Relaxed point defects in Y2Te4O11 (C2/c)

Each is one defect in a periodic cell, named by the atoms that it adds and removes. Nearby atoms may have rearranged, and its site needn't be the most stable one. Unless it was free, the lattice is the bulk crystal's, which may come from another functional.

Te in place of one O atom (O65Te25Y12, charge +4), loosely relaxed in r2SCAN:
102
Lattice="-6.2045 7.6932 -0.0051 -6.2045 -7.6932 -0.0051 -4.3643 0 15.5348" pbc="T T T"
Y -11.113 1.36 0.573
Y -4.904 3.89 0.616
Y -4.888 -1.211 0.691
O -7.279 -0.537 0.737
O -7.302 -5.623 0.767
O -9.033 -2.737 0.839
O -2.808 -0.158 0.847
O -9.03 2.423 0.765
O -7.266 4.599 0.751
O -12.519 -0.38 1.493
O -6.323 2.154 1.484
O -6.339 -2.914 1.551
O -3.67 -2.831 2.023
Te -8.345 -1.432 1.994
O -9.906 -0.29 2.01
Te -2.153 1.163 2.011
O -3.724 2.265 2.027
Te -8.365 3.702 1.973
O -5.083 -5.374 2.605
O -5.029 4.9 2.626
O -5.046 -0.241 2.652
Te -5.566 -3.674 3.116
Te -11.711 -1.075 3.06
Te -5.537 1.476 3.072
O -7.288 0.7 3.818
O -7.281 -4.37 3.886
O -7.237 5.818 3.868
Te -2.772 -1.276 4.531
Te -9.009 -3.709 4.638
Te -9.001 1.268 4.564
O -9.414 -5.467 5.033
O -9.413 -0.457 5.101
O -9.439 4.722 5.088
Te -6.289 3.555 5.604
O -10.953 -3.04 5.71
Te -6.318 -1.532 5.722
O -4.794 -0.433 5.66
Te -12.484 0.977 5.73
O -10.998 2.088 5.836
O -8.307 2.007 6.167
O -8.306 7.197 6.156
O -8.314 -3.125 6.327
O -11.842 -0.43 6.769
Y -3.721 1.13 6.84
O -5.639 2.208 6.753
O -5.58 -2.859 6.853
O -7.38 4.281 6.949
Y -9.753 3.726 7.049
Y -9.697 -1.374 7.126
O -7.309 -0.714 7.09
O -7.305 -5.826 7.247
Y -13.192 -1.733 8.14
Y -7.089 1.198 8.228
O -9.492 0.562 8.311
Y -7.006 -3.613 8.397
O -11.113 -2.617 8.446
O -9.386 5.605 8.386
O -9.409 -4.928 8.54
O -4.888 0.195 8.546
O -11.252 2.783 8.672
Te -13.796 1.08 9.06
O -8.538 -2.152 9.27
O -8.613 2.832 9.313
O -12.082 0.197 9.404
Te -4.238 -1.177 9.648
Te -10.509 -3.878 9.692
O -5.783 -2.22 9.732
Te -10.403 1.438 9.657
O -5.929 2.789 9.671
O -7.395 0.316 10.282
O -7.204 5.242 10.253
Te -7.659 3.557 10.833
O -7.409 -4.155 10.878
Te -7.832 -1.375 10.882
O -9.571 -0.776 11.574
O -9.337 4.42 11.714
Te -13.761 1.963 11.841
O -9.434 -5.751 11.917
Te -11.328 -1.392 12.425
Te -11.032 3.855 12.446
Te -5.125 1.127 12.601
O -11.67 0.347 12.937
O -11.773 -4.816 12.966
O -11.579 5.527 12.968
O -6.861 0.399 13.548
O -13.375 2.843 13.507
Te -8.728 -3.391 13.646
O -13.049 -2.136 13.582
Te -14.648 -1.071 13.596
Te -8.469 1.503 13.617
O -10.458 -2.109 14.001
O -10.475 3.04 14.074
O -10.495 -7.216 14.155
O -13.977 0.303 14.684
O -7.791 -2.257 14.764
O -9.505 0.57 14.844
O -7.794 2.819 14.753
O -9.622 -4.416 14.906
O -9.477 5.727 14.859
Y -11.948 -3.808 15.031
Y -11.866 1.303 15.045
Y -5.664 -1.248 15.068

Te in place of one O atom (O65Te25Y12, charge +6), loosely relaxed in r2SCAN:
102
Lattice="-6.2045 7.6932 -0.0051 -6.2045 -7.6932 -0.0051 -4.3643 0 15.5348" pbc="T T T"
Y -11.151 1.312 0.505
O -7.309 -5.651 0.726
Y -4.885 -1.263 0.705
O -7.295 -0.651 0.651
O -9.03 2.377 0.743
Y -4.911 3.832 0.702
O -9.043 -2.817 0.816
O -7.273 4.56 0.805
O -2.822 -0.195 0.873
O -6.356 -2.957 1.534
O -6.327 7.289 1.483
O -6.325 2.101 1.575
O -9.899 -0.323 1.826
Te -8.365 -1.492 1.94
O -3.707 -2.886 1.976
Te -2.126 1.139 2.001
O -3.723 2.212 2.05
Te -8.407 3.654 1.979
O -5.09 -5.419 2.545
O -5.101 -0.307 2.675
O -4.994 4.939 2.661
Te -11.658 -1.016 3.044
Te -5.55 -3.718 3.084
Te -5.493 1.421 3.149
O -7.275 -4.402 3.87
O -7.267 0.691 3.932
O -7.135 5.905 3.994
Te -8.958 -3.692 4.595
Te -2.676 -1.186 4.573
Te -8.975 1.321 4.591
O -9.415 -5.424 5.038
O -9.399 4.802 5.024
O -9.453 -0.394 5.094
Te -6.281 -1.401 5.604
O -4.832 -0.227 5.59
Te -6.242 3.678 5.622
O -10.903 -2.948 5.749
O -11.013 2.188 5.84
Te -12.49 1.079 5.863
O -8.311 2.063 6.207
O -8.265 -3.112 6.284
O -2.126 -0.447 6.274
O -5.455 -2.687 6.729
O -5.64 2.338 6.814
O -11.819 -0.343 6.859
Y -3.726 1.23 6.857
O -7.344 4.45 6.941
Y -9.673 3.857 7.003
Y -9.7 -1.342 7.08
O -7.304 -0.721 7.051
O -7.392 -5.799 7.465
Y -7.116 1.206 8.144
Y -6.912 -3.449 8.171
Y -13.201 -1.594 8.203
O -9.525 0.551 8.337
O -11.126 -2.514 8.511
O -11.144 2.914 8.508
O -9.355 5.736 8.459
O -9.448 -4.878 8.621
O -4.893 0.267 8.557
O -8.535 2.877 9.247
O -8.56 -2.208 9.291
Te -7.736 -6.271 9.371
O -12.247 0.463 9.491
Te -10.426 1.574 9.585
Te -10.441 -3.724 9.739
O -5.84 -2.154 9.7
Te -4.296 -1.1 9.675
O -5.88 2.847 9.709
O -7.166 -4.74 10.18
O -7.386 0.327 10.243
O -7.194 5.23 10.309
Te -7.473 3.46 10.746
Te -7.803 -1.354 10.851
O -9.556 -0.753 11.58
O -9.398 -5.841 12.143
O -9.28 4.439 12.204
Te -11.287 -1.337 12.355
Te -11.117 3.745 12.549
Te -5.127 1.064 12.62
Te -13.851 1.223 12.554
O -11.843 -4.87 12.904
O -5.531 -2.283 13.01
O -11.629 0.388 12.99
O -13.213 2.844 13.342
Te -8.675 6.045 13.269
O -13.123 -2.269 13.47
O -6.916 0.339 13.508
Te -8.737 -3.421 13.558
Te -8.484 1.471 13.626
O -10.475 -2.167 13.886
O -4.391 0.402 14.206
O -10.568 2.981 14.178
O -14.022 0.5 14.292
O -7.837 -2.314 14.725
O -9.615 -4.479 14.792
O -7.825 2.785 14.769
O -9.52 5.61 14.837
O -9.498 0.519 14.863
Y -11.97 -3.861 14.984
Y -5.718 -1.303 15.096
Y -11.766 1.283 15.19

Te in place of one O atom (O65Te25Y12, charge -2), loosely relaxed in r2SCAN:
102
Lattice="-6.2045 7.6932 -0.0051 -6.2045 -7.6932 -0.0051 -4.3643 0 15.5348" pbc="T T T"
Y -4.883 -1.264 0.568
Y -11.095 1.337 0.582
Y -4.883 3.902 0.582
O -7.296 -0.503 0.724
O -7.271 4.627 0.748
O -7.287 -5.608 0.808
O -9.013 -2.741 0.893
O -2.816 -0.153 0.911
O -9.001 2.359 0.903
O -6.333 -2.918 1.534
O -12.534 -0.373 1.519
O -6.307 2.186 1.468
O -3.685 -2.858 2.043
Te -8.338 -1.379 2
O -9.917 -0.3 2.018
Te -2.158 1.187 2.043
Te -8.338 3.732 1.995
O -3.716 2.284 2.073
O -5.134 -5.386 2.625
O -5.129 -0.268 2.585
O -5.114 4.862 2.608
Te -5.613 -3.678 3.116
Te -11.794 -1.122 3.091
Te -5.609 1.439 3.067
O -7.373 0.754 3.736
O -7.344 -4.328 3.847
O -7.332 5.861 3.815
Te -9.125 -3.638 4.612
Te -2.906 -1.243 4.565
Te -9.111 1.37 4.569
O -3.358 2.312 5.045
O -9.477 -0.357 5.116
O -9.504 4.744 5.133
O -10.976 -2.938 5.612
Te -6.321 3.615 5.649
Te -6.334 -1.552 5.737
O -4.777 -0.44 5.681
Te -12.526 1.029 5.703
O -10.937 2.105 5.744
O -2.151 -0.431 6.107
O -8.275 2.128 6.095
O -8.37 -2.994 6.233
O -5.651 -2.938 6.8
O -11.873 -0.338 6.807
O -5.635 2.287 6.795
O -7.39 -5.736 6.913
O -7.38 4.498 6.9
O -7.353 -0.638 7
Y -3.59 1.229 6.978
Y -9.752 -1.253 7.215
Y -9.77 3.694 7.171
O -9.397 0.709 8.189
Y -7.112 1.217 8.233
Y -7.166 -3.956 8.294
O -11.202 -2.718 8.288
Y -13.099 -1.578 8.313
O -9.442 -4.681 8.364
O -5.018 0.127 8.427
O -9.577 5.555 8.463
O -11.296 2.659 8.571
O -8.42 3.009 9.117
O -8.73 -2.133 9.226
O -6.168 -2.219 9.365
O -11.484 -0.347 9.494
Te -10.504 -3.807 9.634
Te -4.562 -1.256 9.632
Te -14.66 0.466 9.74
Te -10.543 1.258 9.669
O -5.802 2.663 9.721
O -7.366 0.207 10.237
O -13.198 -2.574 10.347
O -7.435 -4.193 10.548
Te -7.776 -1.526 10.772
Te -7.641 3.457 10.777
Te -13.085 1.818 11.301
O -9.302 4.37 11.699
O -9.408 -0.842 11.784
O -9.485 -5.327 12.277
Te -11.15 -1.456 12.468
Te -11.006 3.874 12.523
Te -4.792 1.339 12.567
O -11.598 0.261 12.99
O -11.476 5.594 12.96
O -12.009 -4.865 13.056
Te -8.405 -3.635 13.638
O -13.085 -2.168 13.635
Te -14.595 -1.034 13.61
O -6.878 0.267 13.657
Te -8.321 1.446 13.661
O -12.982 3.082 13.775
O -10.465 -2.134 14.109
O -10.362 3.082 14.113
O -10.454 -7.161 14.217
O -13.929 0.312 14.746
O -7.738 -2.268 14.806
O -9.497 0.591 14.861
O -7.754 2.766 14.884
O -9.452 5.779 14.889
O -9.487 -4.453 14.957
Y -11.905 -3.789 15.024
Y -5.686 -1.186 15.018
Y -11.851 1.36 14.991

Te in place of one O atom (O65Te25Y12, charge -4), loosely relaxed in r2SCAN:
102
Lattice="-6.2045 7.6932 -0.0051 -6.2045 -7.6932 -0.0051 -4.3643 0 15.5348" pbc="T T T"
Y -4.868 -1.332 0.558
Y -11.104 1.294 0.636
Y -4.889 3.89 0.565
O -7.32 -5.638 0.824
O -7.301 -0.523 0.771
O -7.294 4.59 0.752
O -9.025 -2.768 0.964
O -2.776 -0.247 0.971
O -9.016 2.331 1
O -6.322 2.203 1.496
O -6.344 -2.937 1.564
O -12.551 -0.373 1.607
Te -8.339 -1.393 2.049
O -3.747 2.217 2.034
Te -8.343 3.74 2.041
O -3.69 -2.866 2.067
O -9.908 -0.309 2.082
Te -2.16 1.136 2.063
O -5.139 -0.289 2.59
O -5.179 4.823 2.613
O -5.2 -5.403 2.661
Te -5.583 1.429 3.061
Te -5.649 -3.687 3.159
Te -11.844 -1.174 3.169
O -7.391 0.767 3.687
O -7.38 -4.285 3.861
O -7.381 5.856 3.853
Te -9.122 1.373 4.478
Te -9.199 -3.559 4.623
Te -3.005 -1.216 4.621
O -3.385 2.365 5.014
O -9.446 -0.329 5.105
O -9.575 4.764 5.17
O -11.009 -2.927 5.564
Te -12.613 1.137 5.594
Te -6.393 3.629 5.62
O -4.789 -0.448 5.665
O -11 2.155 5.695
Te -6.391 -1.561 5.766
O -8.298 2.229 5.951
O -2.216 -0.393 6.138
O -8.404 -2.888 6.202
O -11.98 -0.336 6.555
O -5.684 2.294 6.732
O -5.706 -2.946 6.827
O -7.423 -5.672 6.877
Y -3.628 1.307 6.948
O -7.433 4.506 6.89
O -7.326 -0.546 6.992
Y -9.859 -1.113 7.234
Y -9.818 3.627 7.195
O -9.391 0.982 8.003
O -9.533 -4.53 8.194
O -11.341 -2.635 8.216
Y -13.246 -1.443 8.211
Y -7.072 1.259 8.326
Y -7.231 -3.935 8.414
O -4.951 0.194 8.443
O -9.537 5.58 8.369
O -11.365 2.687 8.733
O -11.371 -0.286 9.034
O -8.771 -1.926 9.061
O -8.455 3.024 9.177
O -6.042 -2.187 9.373
Te -10.514 -3.666 9.542
Te -4.418 -1.2 9.614
Te -10.461 1.235 9.603
Te -8.441 -6.832 9.733
O -5.802 2.789 9.696
O -7.454 0.211 10.146
O -7.213 5.303 10.274
O -7.831 -3.7 10.511
Te -7.732 -1.655 10.703
Te -7.704 3.61 10.801
Te -12.816 0.751 11.623
O -9.446 4.23 11.605
O -9.488 -1.014 11.669
O -9.23 -5.549 12.536
Te -11.152 -1.507 12.519
Te -11.208 3.743 12.51
Te -4.695 1.34 12.647
O -11.489 5.496 12.994
O -11.793 -4.787 13.089
O -11.206 0.194 13.344
Te -8.44 -3.723 13.627
O -13.125 -2.185 13.716
Te -14.623 -1.043 13.653
O -6.84 0.338 13.707
Te -8.358 1.425 13.701
O -12.969 3.062 13.808
O -10.401 3.028 14.087
O -10.44 -2.204 14.203
O -10.486 -7.208 14.311
O -7.741 -2.291 14.771
O -13.936 0.284 14.808
O -7.744 2.846 14.789
O -9.45 -4.488 15.043
Y -5.708 -1.243 15.002
O -9.48 5.781 14.983
Y -11.887 -3.783 15.073
O -9.358 0.663 15.089
Y -11.848 1.367 15.093

Te in place of one O atom (O65Te25Y12, charge +3, atomic moments summing to 0.7 μB), loosely relaxed in r2SCAN:
102
Lattice="-6.2045 7.6932 -0.0051 -6.2045 -7.6932 -0.0051 -4.3643 0 15.5348" pbc="T T T"
Y -4.986 -1.227 0.211
O -2.919 -0.29 0.461
Y -11.184 1.24 0.481
Y -4.899 3.829 0.496
O -7.376 -0.507 0.564
O -7.368 -5.711 0.705
O -7.275 4.501 0.666
O -9.026 -2.817 0.792
O -9.082 2.296 0.852
O -6.244 -2.858 1.326
O -6.432 7.269 1.475
O -6.446 2.182 1.559
Te -2.338 0.931 1.732
Te -8.394 -1.396 1.845
O -3.87 2.085 1.789
O -3.609 -2.872 1.878
O -9.993 -0.335 1.911
Te -8.198 3.52 1.938
O -5.165 -0.38 2.415
O -5.11 4.832 2.601
O -5.315 -5.077 2.777
Te -5.229 -3.157 2.864
Te -11.826 -1.137 3.036
Te -5.558 1.32 3.043
Te -7.286 -5.095 3.874
O -7.295 0.727 3.878
O -7.294 5.853 3.881
Te -2.763 -1.137 4.722
Te -9.032 1.319 4.714
Te -9.357 -3.171 4.894
O -9.271 -5.088 4.985
O -9.481 4.831 5.156
O -9.425 -0.38 5.34
O -4.598 -0.336 5.845
Te -6.392 3.52 5.819
O -10.978 -2.878 5.877
Te -6.196 -1.398 5.912
Te -12.255 0.933 6.028
O -10.721 2.084 5.967
O -8.145 2.181 6.199
O -8.158 7.268 6.285
O -8.344 -2.862 6.432
O -5.51 2.295 6.905
O -5.564 -2.818 6.966
O -7.223 -5.712 7.057
O -7.316 4.501 7.09
O -7.215 -0.51 7.193
O -11.672 -0.292 7.293
Y -3.407 1.241 7.274
Y -9.691 3.828 7.261
Y -9.604 -1.23 7.542
Y -7.032 -3.858 8.421
O -9.406 -4.604 8.489
Y -13.25 -1.394 8.467
Y -6.977 1.308 8.478
O -9.427 5.679 8.487
O -4.899 0.236 8.647
O -9.355 0.659 8.589
O -11.148 -2.416 8.734
O -11.171 2.783 8.669
O -14.62 0.396 9.247
O -8.445 3.031 9.307
O -8.457 -2.156 9.359
Te -10.448 -3.784 9.819
O -5.842 -2.232 9.777
Te -4.283 -1.144 9.774
Te -10.488 1.483 9.843
O -5.815 2.849 9.811
O -11.993 0.32 9.878
O -7.282 -4.868 10.408
O -7.233 0.274 10.432
O -13.489 -2.263 10.475
Te -13.929 1.101 10.883
Te -7.736 3.701 10.931
Te -7.717 -1.422 10.956
O -9.477 -5.939 11.646
O -9.478 -0.728 11.645
O -9.477 4.361 11.645
Te -11.238 -1.421 12.335
Te -5.027 1.101 12.41
Te -11.218 3.703 12.358
O -5.463 -2.261 12.816
O -11.673 -4.867 12.884
O -11.721 0.275 12.859
O -6.962 0.323 13.413
Te -8.467 1.486 13.447
Te -8.507 -3.785 13.472
O -13.113 -2.23 13.516
Te -14.672 -1.145 13.518
O -13.141 2.85 13.481
O -10.499 -2.155 13.932
O -4.336 0.397 14.046
O -10.51 3.033 13.983
O -7.807 -2.415 14.555
O -14.056 0.238 14.643
O -7.784 2.785 14.623
O -9.601 0.663 14.702
O -9.549 -4.603 14.803
Y -5.706 -1.394 14.825
Y -11.978 1.31 14.812
O -9.527 5.681 14.806
Y -11.922 -3.858 14.872

Te in place of one O atom (O65Te25Y12, charge +1, atomic moments summing to 0.8 μB), loosely relaxed in r2SCAN:
102
Lattice="-6.2045 7.6932 -0.0051 -6.2045 -7.6932 -0.0051 -4.3643 0 15.5348" pbc="T T T"
Y -4.904 -1.214 0.266
O -2.864 -0.251 0.506
Y -11.11 1.257 0.527
Y -4.868 3.824 0.509
O -7.328 -0.531 0.576
O -7.215 4.518 0.626
O -7.306 -5.743 0.672
O -8.993 2.321 0.738
O -8.983 -2.826 0.806
O -6.161 -2.875 1.264
O -6.408 2.178 1.502
O -6.347 7.256 1.473
O -3.528 -2.829 1.782
Te -2.266 0.977 1.801
O -3.824 2.099 1.789
Te -8.325 -1.425 1.876
O -9.908 -0.358 1.926
Te -8.209 3.571 1.877
O -5.16 -0.342 2.424
O -4.879 -5.154 2.515
O -5.135 4.804 2.587
Te -5.157 -3.321 2.799
Te -11.788 -1.155 3.049
Te -5.555 1.362 3.023
Te -7.289 -4.775 3.876
O -7.296 0.766 3.876
O -7.294 5.897 3.88
Te -2.801 -1.156 4.71
Te -9.037 1.36 4.733
Te -9.432 -3.332 4.958
O -9.713 -5.162 5.244
O -9.454 4.802 5.17
O -9.428 -0.345 5.33
O -4.683 -0.362 5.831
Te -6.265 -1.43 5.881
Te -6.381 3.569 5.88
O -11.06 -2.833 5.972
Te -12.324 0.974 5.957
O -10.765 2.095 5.969
O -8.182 2.175 6.254
O -8.243 7.253 6.286
O -8.428 -2.882 6.491
O -5.607 -2.83 6.952
O -5.599 2.319 7.02
O -7.284 -5.746 7.085
O -7.375 4.517 7.13
O -7.264 -0.536 7.181
Y -3.482 1.254 7.23
Y -9.721 3.821 7.249
O -11.725 -0.255 7.25
Y -9.685 -1.218 7.488
Y -7.084 -3.877 8.381
Y -13.277 -1.347 8.435
O -9.452 -4.625 8.518
Y -7.036 1.284 8.469
O -9.468 5.674 8.493
O -4.949 0.231 8.648
O -9.393 0.639 8.603
O -11.196 2.791 8.675
O -11.186 -2.4 8.752
O -8.494 -2.166 9.342
O -14.666 0.38 9.278
O -8.477 3.007 9.327
Te -10.484 -3.773 9.825
O -5.875 -2.238 9.771
Te -4.316 -1.138 9.77
Te -10.519 1.485 9.842
O -5.852 2.851 9.839
O -12.029 0.327 9.87
O -7.297 -4.872 10.391
O -13.505 -2.258 10.448
O -7.246 0.249 10.438
Te -7.729 -1.456 10.933
Te -13.938 1.099 10.882
Te -7.739 3.709 10.925
O -9.477 -5.927 11.646
O -9.477 -0.754 11.644
O -9.477 4.373 11.644
Te -11.226 -1.455 12.358
Te -5.018 1.101 12.41
Te -11.215 3.711 12.365
O -5.447 -2.256 12.843
O -11.657 -4.869 12.901
O -11.707 0.251 12.854
O -6.926 0.33 13.422
Te -8.436 1.488 13.449
Te -8.471 -3.771 13.466
O -13.08 -2.234 13.521
Te -14.64 -1.136 13.523
O -13.103 2.854 13.454
O -10.461 -2.163 13.949
O -4.29 0.382 14.015
O -10.477 3.01 13.963
O -7.769 -2.396 14.537
O -14.007 0.235 14.643
O -7.758 2.795 14.617
O -9.562 0.643 14.689
O -9.503 -4.622 14.775
Y -11.919 1.288 14.822
O -9.487 5.677 14.8
Y -11.87 -3.873 14.912
Y -5.677 -1.345 14.857

Te in place of one O atom (O65Te25Y12, charge +5, atomic moments summing to 0.7 μB), loosely relaxed in r2SCAN:
102
Lattice="-6.2045 7.6932 -0.0051 -6.2045 -7.6932 -0.0051 -4.3643 0 15.5348" pbc="T T T"
Y -11.136 1.332 0.532
O -7.303 -5.627 0.739
Y -4.879 -1.244 0.723
O -7.282 -0.622 0.68
Y -4.899 3.842 0.697
O -9.036 -2.783 0.823
O -9.016 2.394 0.77
O -7.269 4.579 0.794
O -2.82 -0.17 0.884
O -6.32 7.299 1.474
O -6.355 -2.935 1.557
O -6.315 2.121 1.573
O -9.896 -0.298 1.837
O -3.694 -2.861 1.993
Te -8.372 -1.458 1.963
Te -2.134 1.171 2.014
Te -8.388 3.683 1.994
O -3.71 2.254 2.052
O -5.095 -5.4 2.56
O -4.998 4.934 2.642
O -5.091 -0.286 2.685
Te -11.694 -1.035 3.048
Te -5.561 -3.704 3.107
Te -5.533 1.429 3.168
O -7.281 -4.396 3.884
O -7.282 0.712 3.9
O -7.185 5.865 3.903
Te -2.713 -1.213 4.549
Te -8.996 -3.694 4.584
Te -9.019 1.356 4.595
O -3.267 2.269 5.012
O -9.406 4.772 5.032
O -9.467 -0.376 5.061
Te -6.283 -1.423 5.641
O -4.799 -0.279 5.633
Te -6.245 3.629 5.643
O -10.924 -2.957 5.718
Te -12.478 1.095 5.783
O -10.931 2.173 5.764
O -8.299 2.047 6.214
O -8.308 7.202 6.216
O -8.312 -3.087 6.264
O -5.506 -2.745 6.752
O -5.602 2.303 6.823
O -11.811 -0.308 6.85
Y -3.632 1.216 6.864
O -7.326 -0.692 7.037
Y -9.69 3.822 7.018
O -7.342 4.411 6.956
O -7.337 -5.744 7.145
Y -9.719 -1.325 7.052
Y -6.98 -3.649 8.133
Y -13.202 -1.553 8.127
Y -7.102 1.199 8.16
O -9.538 0.496 8.391
O -9.376 5.714 8.428
O -11.132 -2.529 8.463
O -4.888 0.242 8.54
O -11.174 2.829 8.477
O -9.437 -4.914 8.644
O -8.549 2.859 9.243
O -8.579 -2.284 9.26
Te -14.064 1.242 9.545
O -5.883 -2.233 9.638
Te -4.343 -1.16 9.643
O -12.289 0.346 9.559
Te -10.538 1.488 9.589
Te -10.448 -3.72 9.711
O -5.885 2.839 9.703
O -7.173 -4.842 10.183
O -7.329 0.244 10.229
O -7.201 5.246 10.256
Te -7.486 3.482 10.702
Te -7.788 -1.436 10.804
O -9.536 -0.797 11.552
O -9.268 4.469 12.205
O -9.37 -5.739 12.279
Te -11.273 -1.319 12.361
Te -13.817 1.295 12.605
Te -11.104 3.781 12.563
Te -5.101 1.115 12.65
O -11.83 -4.831 12.937
O -5.494 -2.233 13.014
O -11.57 0.406 13.006
Te -8.673 6.079 13.27
O -13.198 2.925 13.399
O -13.122 -2.227 13.48
O -6.883 0.369 13.523
Te -8.731 -3.387 13.582
Te -8.461 1.484 13.628
O -10.478 -2.139 13.907
O -4.368 0.432 14.232
O -10.549 3.001 14.183
O -13.994 0.543 14.329
O -7.827 -2.258 14.73
O -7.809 2.81 14.764
O -9.506 5.639 14.84
O -9.594 -4.42 14.854
O -9.473 0.547 14.881
Y -11.958 -3.827 15.01
Y -5.711 -1.267 15.11
Y -11.75 1.3 15.208

Te in place of one O atom (O65Te25Y12, charge -1, atomic moments summing to 0.7 μB), loosely relaxed in r2SCAN:
102
Lattice="-6.2045 7.6932 -0.0051 -6.2045 -7.6932 -0.0051 -4.3643 0 15.5348" pbc="T T T"
Y -4.864 -1.265 0.58
Y -11.083 1.334 0.583
Y -4.87 3.886 0.568
O -7.276 -0.503 0.732
O -7.261 4.627 0.732
O -7.284 -5.609 0.801
O -8.994 2.404 0.821
O -9.006 -2.736 0.885
O -2.803 -0.162 0.867
O -6.325 -2.912 1.538
O -12.532 -0.375 1.516
O -6.31 2.18 1.457
O -3.674 -2.843 2.031
Te -8.337 -1.378 1.998
O -9.903 -0.284 2.009
Te -2.156 1.168 2.021
O -3.711 2.278 2.028
Te -8.336 3.734 1.971
O -5.096 -5.378 2.614
O -5.104 -0.249 2.587
O -5.111 4.861 2.589
Te -5.593 -3.677 3.111
Te -11.787 -1.126 3.088
Te -5.598 1.455 3.063
O -7.331 -4.357 3.817
O -7.36 0.767 3.758
O -7.317 5.852 3.841
Te -9.099 -3.691 4.566
Te -2.885 -1.249 4.605
Te -9.09 1.391 4.587
O -3.329 2.263 5.011
O -9.496 -0.34 5.087
O -9.487 4.73 5.159
O -10.967 -2.955 5.635
Te -6.324 -1.58 5.74
O -4.771 -0.462 5.694
Te -12.509 1.03 5.723
Te -6.333 3.639 5.674
O -10.942 2.123 5.768
O -8.343 -3.016 6.172
O -2.14 -0.46 6.165
O -8.294 2.097 6.159
O -5.663 -2.95 6.842
O -5.644 2.273 6.772
O -7.39 -5.737 6.92
O -11.852 -0.318 6.856
O -7.376 -0.665 6.982
Y -3.616 1.23 6.959
O -7.374 4.48 6.971
Y -9.736 -1.32 7.125
Y -9.785 3.694 7.19
Y -7.113 1.193 8.212
O -9.487 -4.585 8.263
Y -7.18 -3.979 8.326
Y -13.174 -1.5 8.315
O -9.433 0.6 8.26
O -11.217 -2.564 8.357
O -5.057 0.09 8.404
O -9.579 5.531 8.475
O -11.328 2.625 8.648
O -8.724 -2.164 9.239
O -8.477 2.934 9.163
O -6.159 -2.271 9.422
Te -10.511 -3.767 9.593
Te -4.554 -1.256 9.634
O -5.839 2.72 9.645
Te -8.531 -7.136 9.709
O -11.712 -0.165 9.683
Te -10.504 1.243 9.687
O -7.348 0.203 10.231
O -13.241 -2.547 10.313
O -7.538 -4.218 10.65
Te -7.766 -1.52 10.776
Te -7.597 3.46 10.756
Te -13.308 1.829 11.488
O -9.24 4.368 11.745
O -9.422 -0.816 11.753
O -9.281 -5.495 12.41
Te -11.161 -1.431 12.466
Te -10.966 3.876 12.466
Te -4.748 1.306 12.589
O -11.468 5.583 12.943
O -11.79 -4.781 13.01
O -11.595 0.285 13
O -13.095 3.005 13.545
Te -8.499 -3.592 13.62
O -13.054 -2.161 13.632
Te -14.58 -1.05 13.61
O -6.822 0.34 13.602
Te -8.34 1.445 13.621
O -10.45 -2.104 14.105
O -10.413 3.082 14.098
O -10.456 -7.178 14.244
O -13.921 0.302 14.743
O -7.717 -2.291 14.772
O -7.734 2.799 14.785
O -9.462 0.594 14.863
O -9.443 5.758 14.877
O -9.508 -4.426 14.973
Y -11.888 -3.778 15.032
Y -5.671 -1.205 15.003
Y -11.837 1.345 14.997

Te in place of one O atom (O65Te25Y12, charge -3, atomic moments summing to 0.7 μB), loosely relaxed in r2SCAN:
102
Lattice="-6.2045 7.6932 -0.0051 -6.2045 -7.6932 -0.0051 -4.3643 0 15.5348" pbc="T T T"
Y -4.843 -1.345 0.568
Y -11.086 1.269 0.633
Y -4.868 3.844 0.584
O -7.3 -5.659 0.827
O -7.288 -0.553 0.758
O -7.283 4.552 0.752
O -8.996 -2.813 0.988
O -2.771 -0.271 0.968
O -8.997 2.295 1.009
O -6.311 2.168 1.515
O -6.322 -2.946 1.57
O -12.547 -0.389 1.607
Te -8.321 -1.414 2.045
O -3.724 2.191 2.038
Te -8.321 3.703 2.045
O -3.683 -2.907 2.074
O -9.913 -0.356 2.059
Te -2.136 1.107 2.061
O -5.144 -0.308 2.603
O -5.18 4.805 2.622
O -5.17 -5.431 2.664
Te -5.598 -3.706 3.145
Te -5.564 1.414 3.088
Te -11.787 -1.17 3.152
O -7.362 -4.325 3.834
O -7.367 0.778 3.771
O -7.339 5.869 3.901
Te -9.134 -3.625 4.536
Te -9.092 1.434 4.539
Te -2.921 -1.192 4.613
O -3.356 2.327 4.986
O -9.515 -0.281 5.057
O -9.541 4.792 5.151
O -10.982 -2.911 5.594
Te -12.556 1.124 5.648
Te -6.374 3.69 5.647
Te -6.348 -1.519 5.694
O -4.775 -0.396 5.654
O -10.98 2.199 5.71
O -8.356 -2.905 6.102
O -8.311 2.205 6.083
O -2.186 -0.387 6.169
O -11.918 -0.281 6.707
O -5.685 2.318 6.727
O -5.687 -2.897 6.779
O -7.412 -5.674 6.892
O -7.364 -0.56 6.915
Y -3.649 1.327 6.926
O -7.405 4.561 6.932
Y -9.803 -1.242 7.095
Y -9.816 3.74 7.171
O -9.58 -4.411 8.09
O -9.501 0.784 8.071
Y -7.239 -3.893 8.337
O -11.334 -2.43 8.319
Y -13.303 -1.353 8.252
Y -7.125 1.237 8.253
O -5.013 0.211 8.417
O -9.553 5.64 8.379
O -11.346 2.758 8.672
O -8.823 -1.928 9.048
O -8.516 2.973 9.143
O -6.101 -2.164 9.305
O -11.787 -0.016 9.391
Te -10.483 -3.597 9.521
Te -4.481 -1.172 9.608
Te -10.498 1.314 9.58
O -5.879 2.895 9.6
Te -8.661 -6.714 9.752
O -7.482 0.209 10.116
O -7.278 5.307 10.258
O -7.877 -3.709 10.444
Te -7.735 -1.66 10.673
Te -7.635 3.566 10.72
Te -13.052 0.855 11.635
O -9.401 4.186 11.648
O -9.489 -1.082 11.684
Te -11.112 3.735 12.499
O -9.154 -5.659 12.626
Te -11.152 -1.493 12.556
Te -4.674 1.296 12.678
O -11.456 5.471 13.006
O -11.703 -4.779 13.068
O -11.257 0.253 13.23
Te -8.411 -3.776 13.642
O -13.095 -2.206 13.737
Te -14.627 -1.105 13.678
O -6.814 0.329 13.692
Te -8.343 1.407 13.68
O -12.976 2.965 13.808
O -10.373 3.005 14.105
O -10.444 -2.189 14.182
O -10.488 -7.244 14.342
O -7.723 -2.336 14.775
O -13.924 0.246 14.8
O -7.717 2.81 14.781
Y -5.694 -1.283 15.011
O -9.366 0.616 15.041
O -9.465 5.745 15.034
O -9.456 -4.489 15.062
Y -11.87 -3.816 15.08
Y -11.827 1.344 15.096
